Relaxed structures from a DFT study of the gas-phase oxidative addition RhCp(CO) + SiH2Cl2 → RhH(SiHCl2)Cp(CO)

They can include metastable forms and fragments. Learned potentials proposed many of the starting structures.

A free molecule (6 C, 2 Cl, 7 H, 1 O, 1 Rh and 1 Si atoms, singlet), relaxed in ωB97X-D3(BJ):
18
pbc="F F F"
Rh 0.623 -0.145 0.017
C -0.916 0.582 1.518
H -1.256 -0.001 2.373
C 0.17 1.531 1.516
H 0.803 1.772 2.37
C 0.269 2.093 0.223
H 0.993 2.838 -0.104
C -0.729 1.469 -0.603
H -0.922 1.684 -1.652
C -1.49 0.574 0.221
H -2.335 -0.031 -0.105
C 1.828 -1.326 0.803
O 2.575 -2.054 1.265
Cl -0.966 -1.167 -3.041
Si 0.015 -1.848 -1.353
H 1.072 -2.754 -1.85
Cl -1.336 -3.099 -0.403
H 1.603 -0.119 -1.196

The reactants' complex (6 C, 2 Cl, 7 H, 1 O, 1 Rh and 1 Si atoms, singlet), relaxed in ωB97X-D3(BJ):
18
pbc="F F F"
Rh 0.172 0.607 0.18
C 0.271 -0.826 2.024
H -0.193 -0.617 2.988
C 1.577 -0.512 1.649
H 2.332 -0.019 2.26
C 1.723 -0.884 0.249
H 2.643 -0.804 -0.329
C 0.538 -1.582 -0.163
H 0.367 -2.047 -1.133
C -0.393 -1.449 0.891
H -1.419 -1.819 0.891
C 1.038 1.991 -0.692
O 1.577 2.835 -1.247
Cl -1.896 1.791 0.363
Si -1.794 0.894 -1.562
H -0.955 1.605 -2.537
H -1.875 -0.573 -1.61
Cl -3.713 1.41 -2.223
